Relaxed structures: amorphous SiO2/HfO2 with an oxide layer of 75% Gd and 25% Ta

Each slab has the added oxide between SiO2 below and HfO2 above. Learned potentials melted, quenched and relaxed it. DFT then relaxed only its middle, for up to 12 steps.

A slab (Gd6Hf24O110Si24Ta2), relaxed in r2SCAN:
166
Lattice="10.5 0 0 0 10.5 0 0 0 29" pbc="T T F"
O 1.002 2.716 5.122
O 2.278 7.878 5.144
O 2.104 0.169 5.185
O 9.487 4.816 5.239
O 1.642 5.239 5.251
O 3.65 2.209 5.387
O 10.461 9.365 5.447
Si 2.14 1.703 5.737
Si 0.465 4.179 5.664
Si 1.547 9.244 5.726
O 4.192 6.049 5.829
Si 2.596 6.413 5.849
O 9.032 7.354 5.83
O 7.857 9.764 5.793
O 6.905 5.936 5.888
O 5.622 3.816 5.986
Si 8.516 5.862 6.101
O 6.033 1.217 6.159
Si 4.952 2.414 6.335
Si 9.152 8.893 6.258
Si 5.515 5.344 6.502
Si 6.982 0.121 6.861
O 0.287 3.91 7.254
O 1.738 9.137 7.329
O 2.01 1.713 7.373
O 2.138 6.531 7.404
O 8.753 5.523 7.665
O 6.092 9.52 7.691
O 8.085 0.843 7.845
O 4.447 2.524 7.885
O 9.304 9.105 7.894
O 5.449 5.414 8.138
Si 2.284 7.912 8.226
O 3.814 0.083 8.253
Si 3.244 1.565 8.415
Si 9.769 4.477 8.355
O 3.886 8.082 8.475
Si 4.805 9.402 8.662
Si 8.683 10.2 8.94
O 8.989 3.203 8.974
O 0.051 5.265 9.532
Si 5.804 5.473 9.69
O 9.925 0.258 9.847
O 2.668 1.829 9.886
O 2.021 8.249 9.875
O 7.65 9.57 9.988
O 6.936 4.379 10.051
Si 7.952 3.197 10.182
O 6.366 6.868 10.17
O 4.68 9.399 10.331
O 4.485 4.919 10.455
O 7.287 1.776 10.643
Si 3.299 8.553 10.916
Si 0.665 5.005 11.015
O 0.88 3.392 11.084
O 2.11 5.645 11.24
Si 1.862 2.109 11.257
Si 10.121 10.383 11.417
O 4.06 7.249 11.501
Gd 6.652 8.449 11.52
Si 3.666 5.659 11.626
O 8.726 3.346 11.679
O 10.113 8.779 11.704
O 0.935 0.801 11.814
O 10.194 5.888 12.014
Si 8.026 1.875 12.139
O 8.916 0.543 12.328
O 2.88 9.304 12.298
O 2.856 2.189 12.499
Si 9.784 7.415 12.61
O 8.163 7.179 12.699
O 4.076 5.165 13.071
O 5.384 9.395 13.326
O 7.148 2.288 13.387
Gd 7.874 4.925 13.454
Si 3.785 9.27 13.711
O 0.666 3.097 13.973
O 10.484 7.622 14.016
Hf 1.808 1.501 14.074
O 3.464 0.177 14.494
Gd 5.974 0.792 14.588
O 3.414 7.982 14.658
O 0.458 0.187 14.845
O 5.034 2.797 15.019
O 6.508 5.713 14.959
Gd 4.211 5.778 15.049
O 9.257 4.863 15.079
O 7.991 0.184 15.222
O 1.915 5.647 15.514
Hf 0.574 4.137 15.615
O 2.387 2.542 15.746
Gd 1.153 7.775 15.742
Ta 9.545 0.414 16.133
O 10.128 2.305 16.395
Ta 4.074 2.539 16.548
Gd 7.979 5.956 16.661
O 5.325 0.861 16.805
O 9.981 9.327 17.014
O 10.147 6.686 17.109
O 4.226 4.287 17.244
O 7.693 7.967 17.742
O 1.021 4.053 17.784
O 8.522 1.107 17.924
O 3.373 1.446 18.104
O 8.915 4.418 18.107
O 6.485 5.166 18.201
O 1.473 8.42 18.25
Hf 9.963 2.725 18.379
O 4.408 8.487 18.439
Hf 4.66 10.395 18.474
Hf 9.93 7.924 18.56
O 0.559 1.03 18.99
Hf 4.741 4.85 19.186
O 3.189 6.189 19.334
Hf 1.585 4.917 19.494
Hf 7.04 8.016 19.54
Hf 2.727 8.165 19.626
Hf 2.217 1.665 19.705
O 3.146 3.571 19.697
Hf 7.723 4.625 19.688
Hf 8.029 0.759 19.769
O 8.471 6.627 19.781
O 8.788 9.438 19.762
O 6.192 10.249 19.816
O 3.158 10.236 19.927
O 8.56 2.726 19.961
O 5.903 3.472 20.111
O 0.688 6.718 20.069
O 0.643 3.231 20.184
O 5.729 6.57 20.176
O 1.851 1.391 21.747
O 7.098 1.387 21.735
O 7.101 4.894 21.737
O 1.851 8.384 21.747
O 7.099 8.386 21.741
O 1.854 4.889 21.753
O 4.571 1.38 21.935
O 9.826 1.39 21.936
O 4.576 4.883 21.944
O 9.827 4.886 21.941
O 4.574 8.38 21.941
O 9.826 8.387 21.935
Hf 0.444 3.138 22.235
Hf 5.687 3.131 22.219
Hf 0.445 6.637 22.232
Hf 5.693 6.633 22.229
Hf 0.442 10.137 22.226
Hf 5.688 10.132 22.224
Hf 3.107 1.379 23.332
Hf 8.354 1.386 23.32
Hf 3.11 4.88 23.337
Hf 8.354 4.886 23.324
Hf 3.107 8.378 23.332
Hf 8.357 8.387 23.323
O 1.815 3.131 23.71
O 7.062 3.139 23.686
O 1.815 6.638 23.709
O 7.064 6.638 23.703
O 1.815 10.136 23.698
O 7.063 10.142 23.693
O 9.504 10.137 23.749
O 4.258 3.126 23.754
O 9.502 3.135 23.756
O 4.258 6.628 23.759
O 9.504 6.638 23.75
O 4.258 10.129 23.757

A slab (Gd6Hf24O110Si24Ta2), relaxed in r2SCAN:
166
Lattice="10.5 0 0 0 10.5 0 0 0 29" pbc="T T F"
O 3.56 4.599 5.095
O 1.228 3.155 5.298
O 6.222 5.467 5.349
O 5.62 2.829 5.421
O 1.014 5.761 5.448
O 0.452 0.403 5.692
Si 5.069 4.354 5.741
Si 2.032 4.522 5.746
O 6.392 0.08 5.806
O 8.871 6.285 5.762
O 6.923 8.059 5.87
O 0.21 8.219 5.952
Si 7.275 6.494 6.104
Si 10.4 6.647 6.249
Si 0.953 1.858 6.259
Si 6.131 1.59 6.373
Si 10.399 9.663 6.625
Si 7.186 9.444 6.685
O 8.786 9.761 6.795
O 2.431 1.623 6.868
O 7.603 1.926 6.932
O 10.278 2.245 7.313
O 4.848 4.446 7.348
O 2.263 4.556 7.358
O 5.017 1.381 7.526
O 8.531 4.134 7.688
O 7.056 6.276 7.695
Si 8.781 2.547 7.82
O 0.083 6.417 7.859
Si 3.51 1.493 8.06
O 0.661 9.747 8.07
O 6.623 9.384 8.22
Si 3.548 4.322 8.317
Si 7.683 5.137 8.626
O 3.064 0.186 8.869
O 3.448 2.837 8.965
Si 1.542 10.35 9.317
O 8.667 2.131 9.367
Si 10.223 6.085 9.369
O 6.823 3.986 9.51
O 3.671 5.421 9.459
O 8.64 5.916 9.651
Si 6.408 10.034 9.722
O 6.367 1.168 9.862
O 0.484 4.772 9.941
O 1.033 1.212 10.075
Si 7.288 2.516 10.168
O 0.105 7.314 10.353
O 5.045 9.414 10.374
O 1.714 9.239 10.476
O 7.601 9.459 10.699
Si 3.86 5.513 11.068
O 4.043 7.098 11.29
Si 0.877 4.577 11.505
Si 1.512 1.71 11.592
O 7.604 2.591 11.729
O 2.417 4.987 11.701
Si 4.608 8.535 11.664
O 3.032 2.065 11.835
O 4.936 4.633 11.808
Si 10.249 7.242 11.912
O 0.612 3.054 11.977
Si 1.793 9.433 12.076
Si 7.577 8.835 12.198
O 8.74 7.671 12.261
O 0.017 5.692 12.42
O 1.135 0.353 12.499
O 6.011 8.367 12.535
O 3.359 9.234 12.493
O 0.733 8.307 12.707
Si 7.539 3.115 13.29
Gd 3.943 3.434 13.275
O 7.974 4.624 13.416
O 7.966 9.815 13.396
O 6.019 2.62 13.775
O 3.405 5.648 14.077
O 8.458 2.117 14.289
O 2.199 2.054 14.632
Gd 6.684 0.635 14.708
Gd 9.517 5.315 14.858
Gd 9.72 8.804 14.911
O 0.947 6.905 15.137
O 8.362 7.195 15.113
O 4.168 8.173 15.3
Ta 2.86 6.759 15.404
O 4.499 0.296 15.617
Gd 6.363 6.583 15.625
Gd 10.194 1.673 15.754
O 0.794 10.132 15.853
O 8.286 10.331 15.94
O 7.627 4.748 16.034
Ta 3.131 1.611 16.113
O 0.17 3.82 16.057
O 4.232 3.098 16.275
O 4.167 5.825 16.502
O 6.338 8.345 17.096
Hf 4.412 9.195 17.087
O 2.478 7.972 17.304
O 1.72 2.223 17.396
O 9.656 8.429 17.531
O 2.89 0.095 17.664
O 9.677 5.649 17.744
O 6.037 0.225 17.754
O 9.789 0.423 17.793
O 6.201 5.797 17.824
Hf 0.924 9.49 17.78
Hf 7.913 9.728 17.84
Hf 4.554 4.425 17.904
Hf 7.884 4.536 17.939
Hf 0.683 4.16 18.01
O 2.48 5.057 18.027
O 9.23 3.043 18.157
O 6.391 3.247 18.369
O 4.068 2.758 19.013
O 4.389 8.118 18.954
Hf 2.586 6.817 19.131
Hf 5.847 1.525 19.247
Hf 9.66 7.041 19.205
Hf 2.546 1.52 19.276
Hf 6.11 7.131 19.28
O 0.953 8.078 19.332
O 7.83 8.237 19.317
Hf 9.787 1.598 19.36
O 7.844 0.618 19.594
O 0.898 2.846 19.602
O 0.907 0.234 19.673
O 0.759 5.631 19.727
O 4.399 5.639 19.686
O 7.905 5.655 19.73
O 4.273 0.397 19.829
O 2.582 1.537 21.364
O 6.085 1.541 21.361
O 9.576 1.544 21.365
O 2.598 6.787 21.357
O 6.092 6.79 21.357
O 9.584 6.791 21.364
O 2.591 4.259 21.557
O 6.091 4.262 21.559
O 9.59 4.265 21.567
O 2.587 9.511 21.553
O 6.091 9.514 21.552
O 9.589 9.514 21.555
Hf 0.838 0.127 21.846
Hf 4.339 0.129 21.842
Hf 7.839 0.133 21.844
Hf 0.843 5.375 21.847
Hf 4.342 5.378 21.843
Hf 7.839 5.381 21.849
Hf 2.588 2.791 22.949
Hf 6.087 2.791 22.949
Hf 2.593 8.039 22.942
Hf 6.092 8.043 22.942
Hf 9.59 8.044 22.947
Hf 9.586 2.792 22.954
O 0.832 1.495 23.32
O 4.338 1.497 23.316
O 7.832 1.499 23.322
O 0.847 6.746 23.314
O 4.346 6.748 23.315
O 7.836 6.75 23.321
O 0.842 3.937 23.379
O 4.337 3.941 23.375
O 7.837 3.942 23.379
O 0.84 9.186 23.372
O 4.34 9.19 23.367
O 7.842 9.193 23.369

A slab (Gd6Hf24O110Si24Ta2), relaxed in r2SCAN:
166
Lattice="10.5 0 0 0 10.5 0 0 0 29" pbc="T T F"
O 8.038 7.598 5.068
O 9.515 9.741 5.091
O 1.297 8.131 5.154
O 1.598 0.231 5.318
O 1.614 5.299 5.271
O 8.597 4.931 5.454
O 6.602 9.758 5.547
O 2.584 2.646 5.568
Si 8.099 9.102 5.698
Si 0.568 9.525 5.652
O 4.185 0.449 6.029
Si 8.619 6.443 6.032
Si 1.216 6.733 5.995
O 0.085 3.268 6.066
Si 1.607 3.85 6.076
Si 2.69 1.112 6.151
O 10.165 6.702 6.434
Si 9.147 3.828 6.53
O 7.977 2.748 6.696
Si 5.559 10.349 6.687
O 2.138 6.81 7.33
O 8.351 9.051 7.31
O 0.426 9.484 7.278
O 6.371 1.012 7.434
O 7.773 6.522 7.405
O 2.039 4.202 7.594
O 2.243 1.185 7.72
O 9.152 0.88 7.896
Si 7.746 1.691 7.891
O 5.19 9.317 7.919
O 9.245 4.48 8.038
Si 9.56 9.828 8.066
Si 2.451 5.575 8.342
Si 8.066 5.465 8.586
O 4.051 5.562 8.588
O 6.657 4.666 8.665
O 2.82 9.271 9.003
Si 2.395 0.365 9.107
Si 4.406 9.578 9.288
O 7.595 2.184 9.413
Si 5.306 5.122 9.529
O 9.637 9.484 9.623
O 3.982 0.707 9.668
O 1.74 5.598 9.789
O 8.482 6.035 10.03
O 1.2 0.543 10.144
O 5.728 6.442 10.395
O 4.856 3.915 10.475
O 5.271 9.042 10.492
Si 10.31 10.402 10.778
Si 8.164 2.233 10.937
O 9.45 1.242 11.152
O 1.25 3.259 11.18
Si 1.332 4.856 11.178
Gd 4.89 2.077 11.425
O 8.675 3.714 11.356
Si 5.359 7.659 11.389
Si 8.858 5.355 11.462
O 10.448 5.629 11.651
O 6.951 1.855 11.887
O 3.802 7.46 11.863
O 0.033 9.569 12.089
O 2.278 5.181 12.485
O 6.296 7.935 12.633
O 3.22 1.356 12.741
O 8.046 5.751 12.784
Gd 1.073 2.104 13.039
Si 3.309 7.816 13.354
O 3.46 9.421 13.596
O 1.783 7.37 13.658
Si 3.838 0.437 13.934
O 10.41 3.87 13.905
O 5.436 0.717 13.994
Gd 10.487 8.585 13.981
Gd 8.195 3.934 14.16
Ta 1.42 5.153 14.205
O 5.68 3.334 14.413
O 0.791 0.094 14.533
O 2.253 3.403 14.496
O 4.244 7.102 14.464
Gd 6.551 7.238 14.644
O 7.819 1.866 14.786
Si 6.238 1.845 14.927
O 10.468 6.266 15.053
O 3.206 0.954 15.356
O 8.674 8.022 15.363
O 2.564 5.567 15.694
O 7.956 5.556 15.691
Gd 4.004 3.702 15.913
Si 9.176 6.594 16.007
Ta 1.717 0.037 16.201
O 5.503 8.494 16.227
O 2.179 8.753 16.273
O 5.641 1.754 16.445
Hf 3.659 7.202 16.492
O 5.057 5.69 16.629
O 0.123 0.757 17.027
O 9.712 6.579 17.552
O 2.416 0.823 17.933
O 2.163 6.659 17.982
Hf 6.128 8.915 18.044
O 7.348 0.119 18.092
O 4.683 3.527 18.106
O 1.987 3.69 18.105
O 9.975 3.671 18.123
O 7.172 3.607 18.22
O 7.098 7.061 18.191
Hf 0.678 2.045 18.418
Hf 0.645 5.333 18.441
Hf 5.964 5.259 18.411
O 4.46 7.748 18.431
Hf 5.909 1.78 18.477
O 4.888 10.382 18.69
O 9.59 8.84 19.496
Hf 8.54 7.154 19.629
Hf 3.227 0.276 19.694
O 9.667 1.687 19.678
Hf 8.55 3.612 19.658
Hf 3.337 3.653 19.665
O 4.434 5.418 19.746
Hf 3.103 7.072 19.69
Hf 8.518 10.479 19.706
O 9.722 5.472 19.88
O 4.43 1.95 19.953
O 1.877 1.92 20.147
O 7.184 1.876 20.137
O 7.205 5.33 20.14
O 2.346 8.935 20.094
O 7.094 8.862 20.128
O 1.874 5.353 20.156
O 3.091 0.133 21.785
O 8.342 0.133 21.789
O 3.089 3.633 21.787
O 8.341 3.632 21.791
O 3.092 7.133 21.784
O 8.343 7.131 21.789
O 0.563 0.133 21.977
O 5.814 0.133 21.981
O 0.561 3.634 21.982
O 5.811 3.631 21.981
O 0.563 7.133 21.98
O 5.816 7.132 21.98
Hf 1.677 1.884 22.268
Hf 6.929 1.883 22.273
Hf 1.677 5.384 22.267
Hf 6.928 5.381 22.271
Hf 1.679 8.883 22.266
Hf 6.93 8.882 22.271
Hf 4.342 0.131 23.371
Hf 9.594 0.131 23.372
Hf 4.34 3.63 23.372
Hf 9.592 3.632 23.375
Hf 4.342 7.131 23.368
Hf 9.592 7.132 23.373
O 3.046 1.884 23.743
O 8.298 1.885 23.748
O 3.045 5.387 23.742
O 8.296 5.384 23.747
O 3.047 8.886 23.741
O 8.297 8.885 23.746
O 0.24 1.881 23.795
O 5.488 1.882 23.798
O 0.239 5.383 23.796
O 5.486 5.38 23.793
O 0.24 8.883 23.794
O 5.488 8.881 23.794

A slab (Gd6Hf24O110Si24Ta2), relaxed in r2SCAN:
166
Lattice="10.5 0 0 0 10.5 0 0 0 29" pbc="T T F"
O 3.55 8.438 5.119
O 6.117 7.909 5.181
O 0.806 8.001 5.313
O 8.722 7.001 5.351
O 2.307 5.9 5.56
Si 2.321 7.546 5.741
O 5.354 0.035 5.778
O 6.654 5.325 5.821
Si 4.986 8.916 5.806
Si 7.18 6.887 5.911
O 6.625 2.439 6.183
Si 10.06 7.42 6.217
O 7.717 10.283 6.647
Si 6.469 0.862 6.703
O 0.992 3.598 6.754
Si 6.401 3.985 6.764
Si 1.484 5.181 6.809
O 0.138 6.085 6.978
O 4.889 4.062 7.333
O 9.618 8.591 7.269
O 7.299 7.582 7.397
O 2.421 7.739 7.356
O 4.834 8.659 7.412
Si 8.091 9.01 7.634
O 7.447 4.266 7.963
O 2.571 5.163 8.034
Si 1.266 2.675 8.089
O 0.709 1.144 8.201
Si 3.432 8.661 8.206
O 2.777 10.134 8.199
O 6.251 1.048 8.328
O 2.889 2.609 8.28
Si 3.678 4.028 8.4
Si 1.528 0.052 9.123
O 7.66 9.581 9.11
O 9.394 5.104 9.347
Si 7.87 4.579 9.483
Si 6.483 0.112 9.644
O 0.893 3.231 9.617
O 0.827 9.171 9.638
O 3.28 8.017 9.712
O 4.311 4.414 9.823
O 1.002 6.607 9.922
O 4.942 10.022 10.049
O 7.076 5.738 10.307
O 7.765 3.259 10.387
Si 1.714 7.975 10.357
O 2.263 0.534 10.49
O 4.306 1.929 10.535
Si 10.219 5.843 10.518
Si 3.829 0.474 10.936
O 6.821 1.004 10.947
O 6.651 8.178 11.019
Si 4.194 3.424 11.099
Si 1.131 3.418 11.236
O 9.239 6.971 11.18
Si 7.59 6.924 11.309
Si 6.939 2.532 11.584
O 0.24 4.733 11.575
O 2.704 3.682 11.68
Gd 4.684 8.32 11.817
O 5.57 3.467 11.93
O 2.074 8.056 11.911
O 0.641 2.183 12.155
O 3.98 10.31 12.389
O 7.365 6.66 12.911
O 7.612 2.469 12.994
Si 0.707 1.483 13.626
O 0.493 10.353 13.661
Gd 0.804 8.047 13.832
O 5.806 8.579 13.81
O 8.556 8.963 13.818
Si 7.314 7.931 13.968
O 0.771 5.889 14.081
O 9.812 1.799 14.434
O 2.059 1.861 14.429
Gd 7.789 2.713 15.047
O 2.702 7.893 15
O 9.06 4.587 15.096
Ta 9.424 10.38 15.148
Gd 4.245 9.462 15.227
Si 0.136 5.056 15.251
O 3.666 4.496 15.379
O 7.521 7.179 15.409
O 7.69 0.513 15.568
O 10.337 8.789 15.775
O 4.43 1.169 15.881
Hf 2.972 2.764 15.967
O 1.077 3.953 15.978
Hf 3.428 6.287 16.145
O 6.776 4.473 16.248
O 5.002 7.559 16.236
Ta 8.16 5.822 16.547
O 10.221 6.066 16.52
O 10.191 0.716 16.705
Hf 5.483 0.959 17.637
O 4.503 9.624 17.557
O 4.449 2.882 17.681
O 2.095 6.346 17.702
O 2.041 2.415 17.831
O 4.378 5.659 17.827
O 8.609 7.508 17.889
Gd 0.402 7.935 17.867
O 6.946 2.415 18.002
Hf 5.903 8.036 17.967
O 1.951 9.746 17.953
O 6.895 9.83 18.034
O 8.767 4.526 18.12
O 6.765 6.134 18.104
Hf 5.851 4.296 18.222
Gd 0.542 4.423 18.197
Hf 0.719 0.823 18.35
O 10.139 2.42 19.095
O 10.045 9.795 19.078
O 4.498 0.919 19.388
O 10.325 6.236 19.375
O 4.56 7.851 19.419
Hf 3.283 9.583 19.416
Hf 3.346 2.671 19.522
Hf 8.278 2.713 19.498
Hf 3.272 6.135 19.5
Hf 8.415 6.18 19.528
Hf 8.202 9.637 19.545
O 4.583 4.281 19.848
O 2.045 4.393 19.914
O 2.034 0.898 20.037
O 7.248 4.399 20.033
O 2.111 7.896 19.985
O 7.29 7.905 20.048
O 7.522 0.927 20.073
O 3.225 2.658 21.664
O 8.474 2.655 21.663
O 3.226 6.146 21.663
O 8.474 6.152 21.662
O 3.228 9.647 21.658
O 8.481 9.649 21.662
O 0.695 2.65 21.853
O 5.946 2.652 21.857
O 0.696 6.149 21.854
O 5.947 6.15 21.859
O 5.951 9.648 21.851
O 0.701 9.65 21.861
Hf 1.812 0.901 22.143
Hf 7.064 0.902 22.139
Hf 1.815 4.401 22.145
Hf 7.064 4.401 22.145
Hf 1.815 7.899 22.141
Hf 7.067 7.899 22.144
Hf 4.477 2.65 23.249
Hf 9.726 2.65 23.247
Hf 9.729 6.149 23.248
Hf 4.48 9.647 23.242
Hf 9.727 9.649 23.25
Hf 4.478 6.148 23.25
O 3.181 0.902 23.614
O 8.428 0.904 23.615
O 3.182 4.407 23.623
O 8.433 4.407 23.62
O 3.184 7.9 23.613
O 8.435 7.902 23.62
O 0.371 0.901 23.672
O 5.622 0.897 23.664
O 0.375 4.397 23.671
O 5.626 4.397 23.674
O 0.377 7.897 23.67
O 5.627 7.901 23.671

A slab (Gd6Hf24O110Si24Ta2), relaxed in r2SCAN:
166
Lattice="10.5 0 0 0 10.5 0 0 0 29" pbc="T T F"
O 10.174 3.996 5.076
O 0.719 6.55 5.144
O 10.313 9.225 5.236
O 7.575 3.194 5.378
O 9.475 1.37 5.467
O 2.319 4.42 5.454
O 6.128 1.006 5.553
O 4.923 3.544 5.728
Si 0.816 5 5.708
Si 9.132 2.937 5.784
Si 0.765 8.012 5.847
O 2.261 8.677 5.907
O 4.152 6.164 5.996
Si 10.264 0.127 6.12
Si 6.217 2.586 6.055
O 5.412 8.695 6.13
Si 3.755 4.588 6.227
O 3.888 0.28 6.307
O 1.303 0.606 6.337
Si 5.433 10.312 6.448
Si 2.505 10.096 6.709
Si 4.936 7.294 6.873
O 0.504 5.069 7.306
O 6.242 6.45 7.32
O 9.269 3.171 7.388
O 0.287 7.834 7.391
O 9.679 10.195 7.583
O 6.409 2.52 7.68
O 8.171 8.088 7.741
O 3.454 4.271 7.791
O 6.099 10.469 7.931
Si 9.619 8.668 8.141
Si 9.75 4.507 8.173
O 4.032 7.667 8.177
O 8.523 5.543 8.3
Si 7.463 6.754 8.313
O 2.544 9.824 8.302
Si 6.594 1.3 8.741
Si 3.344 8.698 9.18
Si 3.362 4.501 9.41
O 5.233 1.357 9.7
O 10.128 4.071 9.657
O 6.779 7.169 9.703
O 10.041 8.602 9.725
O 7.788 1.193 9.81
O 1.948 5.138 9.812
O 2.133 7.941 9.915
O 3.27 3.024 10.033
O 4.659 9.081 10.08
O 4.448 5.451 10.223
Si 0.684 7.871 10.629
Si 6.085 8.365 10.562
Si 0.622 4.86 10.663
Si 4.235 1.956 10.807
O 7.281 9.394 10.859
O 0.105 6.377 10.956
Si 7.936 0.385 11.297
O 3.152 1.07 11.634
O 9.506 0.623 11.652
O 5.236 2.805 11.739
Si 4.57 6.163 11.713
O 5.516 7.503 11.829
Gd 0.962 1.615 12.029
O 0.599 3.891 11.955
O 1.081 8.486 12.105
O 3.084 6.63 12.171
O 6.972 0.662 12.592
O 7.563 3.918 12.67
Si 5.975 3.718 12.814
O 5.201 5.157 12.785
Si 2.123 7.594 13.033
Gd 9.427 4.076 13.676
O 1.196 6.602 13.923
O 3.025 8.608 13.939
Gd 5.663 10.273 14.031
O 0.572 2.252 14.109
O 5.585 3.042 14.25
O 9.122 6.038 14.724
O 6.932 8.862 14.979
O 8.353 3.215 15.421
O 2.458 0.056 15.527
Ta 0.219 6.761 15.578
Si 2.851 8.954 15.576
O 6.21 1.093 15.845
Hf 1.086 1.457 15.85
Ta 6.609 3.087 15.875
Gd 7.329 6.87 16.137
O 1.648 8.034 16.126
O 4.278 8.618 16.235
O 5.915 4.862 16.271
O 9.566 8.114 16.328
O 9.97 0.688 16.472
Gd 7.878 10.141 16.477
O 0.474 5.255 16.62
O 1.296 2.32 17.626
O 6.486 2.927 17.834
O 8.508 5.996 17.913
O 3.767 3.265 18.048
O 5.912 6.74 17.961
O 7.773 8.275 17.976
O 6.008 9.895 18.037
Gd 4.928 1.276 18.222
Hf 4.934 4.929 18.198
O 3.484 6.458 18.169
O 3.428 10.072 18.218
O 9.153 3.06 18.276
Hf 4.606 8.352 18.321
Hf 9.778 8.389 18.404
Hf 10.031 4.859 18.45
O 8.741 10.356 18.507
Hf 10.179 1.288 18.65
O 0.652 9.803 18.752
O 0.497 6.889 18.911
Hf 2.437 3.027 19.591
O 1.163 4.568 19.589
O 6.32 4.806 19.641
Hf 7.341 6.636 19.563
Hf 7.584 3.019 19.694
Hf 2.269 6.365 19.733
Hf 7.207 9.858 19.734
O 6.446 1.28 19.845
Hf 2.286 10.239 19.782
O 1.147 1.469 20.012
O 6 8.227 20.01
O 3.637 1.356 20.141
O 3.207 8.284 20.059
O 3.615 4.798 20.155
O 8.838 4.865 20.175
O 8.776 8.227 20.197
O 8.963 1.555 20.267
O 2.411 3.083 21.814
O 7.662 3.086 21.819
O 2.402 6.569 21.817
O 7.652 6.57 21.819
O 2.409 10.073 21.816
O 7.661 10.073 21.817
O 4.936 3.079 22.012
O 10.185 3.075 22.009
O 4.928 6.578 22.018
O 10.179 6.572 22.013
O 4.931 10.074 22.012
O 10.186 10.07 22.005
Hf 3.821 1.328 22.3
Hf 9.072 1.322 22.299
Hf 3.815 4.826 22.304
Hf 9.062 4.822 22.305
Hf 3.815 8.325 22.304
Hf 9.067 8.321 22.301
Hf 1.153 3.075 23.397
Hf 6.404 3.078 23.401
Hf 1.148 6.57 23.401
Hf 6.399 6.575 23.404
Hf 1.152 10.07 23.397
Hf 6.402 10.075 23.399
O 0.004 1.32 23.824
O 2.443 1.327 23.765
O 5.255 1.326 23.827
O 7.695 1.327 23.766
O 2.439 4.824 23.775
O 5.248 4.826 23.833
O 7.689 4.826 23.78
O 10.498 4.822 23.831
O 0 8.323 23.829
O 2.44 8.323 23.772
O 5.25 8.33 23.834
O 7.692 8.323 23.77
